Relaxed structures from a DFT study of the Σ29 (423)[11-2] symmetric tilt grain boundary in diamond-cubic Si

They can include metastable forms and reference structures, such as a clean host or a free molecule. Learned potentials proposed many of the starting structures, and made any amorphous part.

One form of the boundary (Si122), relaxed in r2SCAN:
122
Lattice="6.6678 0 0 2.2226 11.9691 0 0 0 31.1832" pbc="T T T"
Si 4.528 9.856 0.294
Si 3.435 11.938 0.48
Si 7.874 8.023 0.761
Si 6.743 10.068 1.049
Si 4.526 6.178 1.235
Si 3.423 8.231 1.606
Si 1.212 4.305 1.771
Si 6.743 6.362 1.986
Si 4.531 2.423 2.218
Si 3.461 4.501 2.47
Si 1.212 0.589 2.763
Si 6.731 2.628 2.985
Si 6.728 10.68 3.337
Si 3.445 0.814 3.524
Si 3.442 8.867 3.933
Si 2.287 10.922 4.022
Si 6.737 6.964 4.256
Si 3.469 5.161 4.712
Si 5.697 9.023 4.719
Si 2.269 7.135 5.029
Si 6.727 3.29 5.237
Si 5.665 5.353 5.588
Si 3.524 1.563 5.754
Si 2.288 3.532 5.859
Si 2.377 11.623 6.241
Si 5.693 1.726 6.675
Si 4.615 11.859 6.816
Si 5.854 9.871 6.991
Si 1.947 6.895 7.345
Si 1.823 4.627 7.833
Si 6.449 5.876 7.798
Si 8 10.346 7.903
Si 2.572 8.557 8.784
Si 4.711 9.578 9.05
Si 5.457 1.945 9.119
Si 4.243 11.93 9.083
Si 8.636 11.868 9.603
Si 2.135 3.733 9.927
Si 3.284 1.688 10.052
Si 5.57 5.624 10.091
Si 6.547 3.536 10.518
Si 2.147 7.529 10.85
Si 3.323 5.462 10.972
Si 5.443 9.226 11.269
Si 6.593 7.209 11.516
Si 2.097 11.159 11.839
Si 3.25 9.112 12.149
Si 3.272 1.081 12.33
Si 6.539 10.94 12.522
Si 6.549 2.912 12.797
Si 1.021 0.87 13.05
Si 3.283 4.808 13.27
Si 4.358 2.733 13.612
Si 6.591 6.61 13.8
Si 1.04 4.557 14.044
Si 3.248 8.489 14.39
Si 4.375 6.422 14.571
Si 6.565 10.337 14.801
Si 7.677 8.274 15.082
Si 1.025 0.263 15.343
Si 4.358 10.17 15.574
Si 4.362 2.113 15.885
Si 5.455 0.031 16.072
Si 1.016 3.946 16.353
Si 2.147 1.901 16.64
Si 4.364 5.791 16.827
Si 5.468 3.738 17.198
Si 7.678 7.664 17.363
Si 2.147 5.607 17.578
Si 4.36 9.546 17.81
Si 5.43 7.468 18.062
Si 7.679 11.38 18.355
Si 2.16 9.341 18.577
Si 2.163 1.289 18.929
Si 5.446 11.155 19.115
Si 5.449 3.102 19.524
Si 6.604 1.047 19.614
Si 2.153 5.005 19.848
Si 3.193 2.946 20.311
Si 5.421 6.808 20.304
Si 6.622 4.834 20.62
Si 2.164 8.679 20.828
Si 3.225 6.616 21.18
Si 5.366 10.406 21.345
Si 6.603 8.437 21.451
Si 6.514 0.347 21.833
Si 3.197 10.243 22.267
Si 4.276 0.11 22.408
Si 3.036 2.098 22.583
Si 6.943 5.074 22.937
Si 2.441 6.093 23.389
Si 7.068 7.342 23.425
Si 0.891 1.624 23.494
Si 6.319 3.412 24.375
Si 4.179 2.391 24.642
Si 4.648 0.039 24.674
Si 3.434 10.024 24.711
Si 0.255 0.101 25.194
Si 6.756 8.236 25.519
Si 5.606 10.281 25.644
Si 3.32 6.345 25.683
Si 2.343 8.433 26.109
Si 6.743 4.44 26.442
Si 5.567 6.507 26.564
Si 3.447 2.743 26.861
Si 2.297 4.76 27.107
Si 6.794 0.81 27.43
Si 5.641 2.857 27.741
Si 5.618 10.888 27.922
Si 2.352 1.029 28.114
Si 2.341 9.057 28.389
Si 7.869 11.099 28.642
Si 5.607 7.161 28.862
Si 4.532 9.236 29.203
Si 2.3 5.359 29.391
Si 7.851 7.413 29.636
Si 5.642 3.48 29.981
Si 4.516 5.547 30.163
Si 2.325 1.632 30.393
Si 1.213 3.695 30.674
Si 7.865 11.706 30.934
Si 4.533 1.799 31.166

One form of the boundary (Si120), relaxed in r2SCAN:
120
Lattice="6.6678 0 0 2.2226 11.9691 0 0 0 30.4619" pbc="T T T"
Si 5.937 10.76 0.203
Si 2.635 0.872 0.502
Si 2.618 8.907 0.65
Si 8.187 10.981 0.876
Si 5.952 7.081 1.085
Si 4.817 9.113 1.479
Si 2.626 5.177 1.688
Si 1.497 7.231 1.869
Si 5.993 3.361 2.131
Si 4.882 5.42 2.342
Si 2.627 1.498 2.798
Si 1.503 3.567 3.021
Si 8.196 11.635 3.112
Si 4.896 1.738 3.435
Si 4.779 9.715 3.814
Si 3.687 11.797 4.044
Si 1.5 7.787 4.141
Si 7.129 9.885 4.218
Si 4.874 6.028 4.596
Si 3.663 7.987 5.026
Si 1.516 4.221 5.323
Si 7.026 6.271 5.569
Si 4.945 2.447 5.684
Si 3.782 4.444 5.914
Si 1.382 0.489 6.328
Si 6.637 10.644 6.276
Si 3.694 0.813 6.742
Si 7.099 2.624 6.703
Si 3.149 7.564 7.339
Si 4.456 5.661 7.76
Si 7.442 7.186 7.76
Si 6.321 9.234 8.016
Si 2.994 11.224 8.322
Si 4.079 9.191 8.672
Si 3.996 0.906 9.039
Si 0.659 2.81 9.143
Si 7.469 10.898 9.223
Si 1.773 0.812 9.739
Si 4.026 4.724 9.827
Si 5.154 2.668 10.055
Si 7.364 6.538 10.116
Si 1.773 4.475 10.432
Si 4.048 8.437 10.892
Si 5.18 6.367 11.055
Si 7.431 10.231 11.448
Si 1.808 8.136 11.539
Si 1.796 0.157 11.974
Si 5.172 10.077 12.154
Si 5.156 2.027 12.338
Si 8.464 11.926 12.682
Si 1.79 3.866 12.756
Si 2.944 1.839 13.141
Si 5.182 5.761 13.34
Si 6.263 3.681 13.6
Si 1.809 7.549 13.828
Si 2.938 5.496 14.032
Si 5.159 9.46 14.425
Si 6.271 7.397 14.645
Si 8.457 11.291 14.92
Si 2.907 9.226 15.092
Si 2.954 1.209 15.434
Si 6.255 11.097 15.733
Si 6.272 3.062 15.881
Si 0.703 0.988 16.107
Si 2.939 4.888 16.316
Si 4.074 2.856 16.71
Si 6.264 6.792 16.919
Si 7.394 4.739 17.1
Si 2.898 8.608 17.362
Si 4.008 6.549 17.573
Si 6.263 10.471 18.029
Si 0.694 0.334 18.343
Si 7.388 8.402 18.252
Si 3.994 10.231 18.666
Si 4.111 2.254 19.045
Si 5.204 0.172 19.275
Si 1.761 2.084 19.449
Si 7.39 4.182 19.372
Si 4.016 5.941 19.827
Si 5.228 3.982 20.257
Si 7.374 7.748 20.554
Si 1.865 5.698 20.8
Si 3.946 9.522 20.915
Si 5.108 7.525 21.145
Si 2.253 1.325 21.507
Si 7.509 11.48 21.559
Si 1.791 9.346 21.934
Si 5.196 11.156 21.973
Si 5.741 4.405 22.57
Si 1.449 4.783 22.991
Si 4.435 6.308 22.991
Si 2.569 2.735 23.247
Si 5.896 0.745 23.553
Si 4.811 2.778 23.903
Si 4.895 11.064 24.27
Si 8.231 9.159 24.374
Si 1.422 1.071 24.454
Si 7.117 11.157 24.97
Si 4.865 7.245 25.058
Si 1.526 5.431 25.347
Si 3.736 9.301 25.285
Si 7.117 7.494 25.663
Si 4.842 3.532 26.123
Si 3.71 5.602 26.286
Si 1.459 1.738 26.679
Si 7.082 3.834 26.77
Si 7.094 11.812 27.205
Si 3.718 1.892 27.385
Si 3.735 9.942 27.569
Si 0.426 0.043 27.913
Si 7.1 8.103 27.987
Si 5.946 10.13 28.372
Si 3.708 6.208 28.571
Si 2.627 8.288 28.83
Si 7.081 4.42 29.059
Si 5.952 6.473 29.263
Si 3.731 2.509 29.656
Si 2.619 4.572 29.876
Si 0.433 0.678 30.151
Si 5.983 2.743 30.323

The cleaved cell (Si126), relaxed in r2SCAN:
126
Lattice="6.6678 0 0 2.2226 11.9691 0 0 0 45.1678" pbc="T T F"
Si 4.436 11.173 6.694
Si 0.447 0.704 7.035
Si 7.039 4.827 7.022
Si 4.579 0.58 7.192
Si 3.691 2.707 7.463
Si 1.361 2.784 7.668
Si 4.954 4.546 8.113
Si 3.688 6.491 8.185
Si 7.068 8.392 8.488
Si 1.409 6.277 8.591
Si 3.787 10.347 8.861
Si 4.842 8.251 9.187
Si 4.814 0.168 9.516
Si 8.211 10.092 9.626
Si 1.495 2.035 9.968
Si 4.82 11.938 10.26
Si 4.817 3.903 10.439
Si 5.937 1.85 10.728
Si 1.467 5.753 10.907
Si 2.604 3.706 11.21
Si 4.833 7.617 11.475
Si 5.934 5.551 11.739
Si 8.191 9.474 11.914
Si 2.591 7.386 12.171
Si 4.841 11.325 12.517
Si 5.979 9.266 12.719
Si 5.949 1.246 13.008
Si 2.597 11.141 13.189
Si 2.617 3.084 13.495
Si 3.726 1.019 13.759
Si 5.929 4.938 14.042
Si 7.078 2.896 14.283
Si 2.582 6.767 14.444
Si 3.699 4.717 14.808
Si 5.976 8.65 15.001
Si 7.064 6.578 15.319
Si 2.592 10.532 15.436
Si 3.702 8.472 15.59
Si 3.732 0.392 16.028
Si 7.081 10.305 16.285
Si 0.429 2.286 16.57
Si 1.484 0.182 16.724
Si 3.681 4.078 17.115
Si 4.875 2.045 17.257
Si 7.061 5.968 17.635
Si 3.674 7.821 17.8
Si 1.471 3.905 17.991
Si 4.786 5.815 18.237
Si 7.092 9.656 18.567
Si 1.553 7.633 18.846
Si 3.663 11.389 18.936
Si 4.83 9.39 19.069
Si 4.848 1.342 19.475
Si 8.199 11.241 19.915
Si 2.623 1.04 20.051
Si 1.423 3.039 20.26
Si 4.402 6.024 20.52
Si 2.422 7.204 21.009
Si 5.938 2.597 21.125
Si 4.553 8.29 21.054
Si 4.701 4.351 22.039
Si 3.068 0.919 22.308
Si 2.607 3.255 22.321
Si 8.543 10.987 22.328
Si 5.345 1.054 22.824
Si 5.178 9.123 23.109
Si 1.897 7.288 23.345
Si 4.046 11.177 23.292
Si 7.455 9.343 23.646
Si 5.194 5.381 24.093
Si 4.058 7.448 24.316
Si 1.898 3.647 24.526
Si 7.443 5.682 24.697
Si 5.237 1.749 25.062
Si 4.09 3.787 25.399
Si 4.06 11.814 25.553
Si 0.791 1.946 25.773
Si 7.434 9.97 25.962
Si 4.093 0.061 26.253
Si 4.065 8.09 26.575
Si 2.962 10.161 26.815
Si 7.439 6.29 26.996
Si 6.307 8.336 27.26
Si 4.09 4.401 27.645
Si 2.966 6.462 27.861
Si 0.776 2.552 28.05
Si 6.345 4.626 28.273
Si 4.101 0.686 28.543
Si 2.97 2.737 28.862
Si 2.972 10.785 29.085
Si 6.327 0.884 29.318
Si 6.298 8.939 29.55
Si 5.211 11.017 29.811
Si 2.971 7.083 30.139
Si 1.833 9.139 30.338
Si 6.341 5.224 30.539
Si 5.225 7.274 30.845
Si 2.962 3.368 31.127
Si 1.848 5.442 31.403
Si 6.334 1.494 31.605
Si 5.218 3.548 31.747
Si 5.226 11.671 32.089
Si 1.868 1.747 32.444
Si 8.459 9.758 32.611
Si 7.428 11.854 32.933
Si 4.075 9.891 33.096
Si 5.248 7.857 33.151
Si 1.847 6.062 33.692
Si 5.226 4.149 33.974
Si 7.441 8.156 34.023
Si 4.095 6.177 34.351
Si 1.936 2.387 34.752
Si 7.36 4.425 34.945
Si 5.183 0.536 35.249
Si 4.097 10.41 35.332
Si 4.195 2.678 35.476
Si 0.833 0.589 35.817
Si 7.442 8.826 36.359
Si 6.15 10.829 36.366
Si 4.127 5.961 36.678
Si 6.398 4.941 37.054
Si 3.095 9.161 37.072
Si 6.151 7.185 37.504
Si 4.388 3.781 37.612
Si 4.042 11.337 37.575
Si 4.014 7.493 38.474

The cleaved cell (Si126), relaxed in r2SCAN with forces of up to 0.20 eV/Å left:
126
Lattice="6.6678 0 0 2.2226 11.9691 0 0 0 45.1678" pbc="T T F"
Si 4.266 4.578 6.786
Si 6.331 6.157 7.548
Si 3.958 6.652 7.874
Si 2.821 8.646 8.012
Si 0.465 0.931 8.145
Si 7.108 8.412 8.155
Si 6.11 10.595 8.459
Si 3.772 10.738 8.686
Si 3.79 2.996 8.82
Si 4.96 0.744 9.096
Si 1.472 2.687 9.499
Si 6.925 4.842 9.486
Si 3.612 6.533 10.212
Si 4.79 4.455 10.395
Si 6.987 8.399 10.565
Si 1.396 6.316 10.907
Si 3.707 10.272 11.04
Si 4.806 0.218 11.437
Si 4.78 8.211 11.367
Si 8.123 10.113 11.735
Si 1.483 2.118 11.869
Si 2.584 0.039 12.209
Si 4.8 3.885 12.641
Si 5.956 1.845 12.742
Si 1.443 5.716 13.149
Si 2.566 3.658 13.316
Si 4.809 7.593 13.633
Si 5.901 5.527 13.926
Si 8.138 9.473 14.016
Si 2.563 7.398 14.325
Si 4.811 11.353 14.505
Si 5.932 9.288 14.819
Si 5.936 1.234 15.039
Si 2.584 11.142 15.25
Si 2.576 3.059 15.594
Si 3.708 1.005 15.806
Si 5.898 4.92 16.199
Si 7.042 2.868 16.378
Si 2.554 6.766 16.583
Si 3.656 4.7 16.916
Si 5.942 8.659 17.103
Si 7.031 6.582 17.441
Si 2.574 10.532 17.508
Si 3.677 8.475 17.71
Si 3.708 0.383 18.09
Si 7.064 10.306 18.373
Si 7.064 2.269 18.663
Si 1.463 0.172 18.808
Si 3.644 4.065 19.217
Si 4.841 2.031 19.342
Si 7.029 5.967 19.751
Si 3.647 7.819 19.914
Si 1.435 3.896 20.087
Si 4.752 5.806 20.338
Si 7.07 9.655 20.658
Si 1.525 7.631 20.957
Si 3.639 11.38 21.024
Si 4.811 9.387 21.175
Si 4.818 1.331 21.562
Si 8.175 11.235 22.009
Si 2.593 1.034 22.14
Si 1.392 3.031 22.355
Si 4.371 6.018 22.622
Si 2.4 7.207 23.117
Si 5.907 2.587 23.216
Si 4.537 8.282 23.158
Si 4.675 4.342 24.135
Si 3.037 0.91 24.397
Si 2.579 3.248 24.416
Si 8.514 10.978 24.425
Si 5.312 1.045 24.916
Si 5.153 9.114 25.215
Si 4.018 11.17 25.384
Si 1.876 7.286 25.45
Si 7.429 9.336 25.751
Si 5.173 5.373 26.189
Si 4.038 7.438 26.423
Si 1.875 3.643 26.623
Si 7.422 5.679 26.797
Si 5.202 1.738 27.155
Si 4.068 3.783 27.497
Si 4.033 11.808 27.642
Si 0.757 1.94 27.855
Si 7.407 9.959 28.069
Si 4.062 0.049 28.352
Si 4.048 8.079 28.683
Si 2.941 10.15 28.898
Si 7.424 6.297 29.095
Si 6.284 8.333 29.387
Si 4.065 4.4 29.745
Si 2.947 6.46 29.983
Si 0.733 2.546 30.128
Si 6.326 4.638 30.364
Si 4.061 0.658 30.646
Si 2.928 2.715 30.92
Si 2.961 10.765 31.161
Si 6.3 0.855 31.378
Si 6.283 8.94 31.686
Si 5.174 11.007 31.947
Si 2.96 7.09 32.268
Si 1.829 9.154 32.451
Si 6.341 5.272 32.634
Si 5.201 7.303 33.027
Si 2.881 3.331 33.181
Si 1.852 5.429 33.534
Si 5.18 3.465 33.577
Si 6.32 1.427 33.67
Si 5.185 11.626 34.235
Si 1.83 1.719 34.545
Si 1.833 9.782 34.712
Si 7.387 11.854 35.048
Si 5.245 7.923 35.357
Si 4.053 9.971 35.475
Si 5.118 4.103 35.768
Si 1.805 6.061 35.85
Si 7.49 8.198 36.144
Si 4.115 6.119 36.445
Si 1.707 2.309 36.879
Si 7.195 4.348 36.868
Si 4.043 2.669 37.314
Si 5.205 0.611 37.361
Si 3.693 10.629 37.697
Si 6.236 10.624 37.972
Si 5.137 4.691 38.119
Si 8.104 9.242 38.193
Si 0.69 0.781 38.382
